Relaxed point defects in EuMg2 (P63/mmc)

Each is one defect in a periodic cell, named by the atoms that it adds and removes. Nearby atoms may have rearranged, and its site needn't be the most stable one. Unless it was free, the lattice is the bulk crystal's, which may come from another functional.

One interstitial H atom (Eu4HMg8, net moment 0.1 μB), relaxed in r2SCAN with the lattice free:
13
Lattice="6.3326 0.0451 -0.0216 3.1271 -5.4435 -0.0133 0.0356 -0.0038 -10.1421" pbc="T T T"
Mg 3.185 -5.442 -10.141
Eu 3.205 -1.81 -9.496
Mg 7.932 -4.482 -7.651
Mg 4.806 -4.501 -7.597
Mg 6.384 -1.784 -7.606
Eu 3.227 -1.796 -5.678
Mg 3.196 -5.392 -5.061
H 2.518 -3.615 -4.392
Eu 6.506 -3.555 -4.406
Mg 3.19 -3.565 -2.519
Mg 4.799 -0.912 -2.503
Mg 1.653 -0.836 -2.497
Eu 6.329 -3.601 -0.642
